Relaxed point defects in NHf2Cd2 (P-3m1)

Each is one defect in a periodic cell, named by the atoms that it adds and removes. Nearby atoms may have rearranged, and its site needn't be the most stable one. Unless it was free, the lattice is the bulk crystal's, which may come from another functional.

One interstitial He atom (Cd24HeHf24N12), relaxed in r2SCAN with the lattice free:
61
Lattice="0.0006 -0.001 9.7283 9.731 5.6179 0.0003 -0.0002 11.2361 -0.0005" pbc="T T T"
N 1.599 2.803 0.005
N 6.485 5.623 0.002
N 9.727 5.644 0.006
N 8.125 8.42 0.006
N 3.239 11.241 0.002
N 9.727 11.238 0.002
Hf 3.243 1.881 1.221
Hf 1.624 4.686 1.221
Hf 4.862 4.686 1.233
Hf 8.108 4.681 1.221
Hf 3.24 7.495 1.205
Hf 6.48 7.499 1.221
Hf 1.615 10.299 1.221
Hf 4.861 10.304 1.233
Hf 8.1 10.304 1.221
Hf 6.483 13.113 1.205
Hf 9.727 13.113 1.233
Hf 9.727 7.495 1.294
He 9.729 7.49 3.346
Cd 3.148 3.695 3.674
Cd 7.638 6.289 3.703
Cd 4.712 6.527 3.677
Cd 1.666 6.701 3.676
Cd 3.342 9.253 3.677
Cd 6.577 9.313 3.674
Cd 9.727 9.903 3.702
Cd 2.088 11.906 3.702
Cd 5.012 12.144 3.677
Cd 8.058 12.319 3.676
Cd 6.383 14.871 3.677
Cd 9.728 15.09 3.674
Cd 3.24 1.888 6.079
Cd 1.628 4.679 6.078
Cd 4.848 4.677 6.054
Cd 3.24 7.494 6.094
Cd 6.484 7.506 6.079
Cd 9.727 7.495 6.119
Cd 1.608 10.298 6.078
Cd 4.877 10.295 6.054
Cd 8.096 10.298 6.078
Cd 6.484 13.112 6.094
Cd 9.727 13.128 6.054
Cd 8.116 15.916 6.078
Hf 1.617 0.941 8.517
Hf 3.241 3.748 8.508
Hf 6.481 3.755 8.504
Hf 1.612 6.557 8.504
Hf 4.866 6.551 8.503
Hf 8.109 6.559 8.517
Hf 3.244 9.373 8.503
Hf 6.485 9.366 8.508
Hf 9.728 9.363 8.517
Hf 4.859 12.169 8.503
Hf 8.113 12.176 8.504
Hf 9.728 14.985 8.508
N 4.864 2.813 9.716
N 3.242 5.622 9.716
N 1.619 8.428 9.716
N 4.861 8.431 9.716
N 6.483 11.24 9.716
N 8.106 14.046 9.716
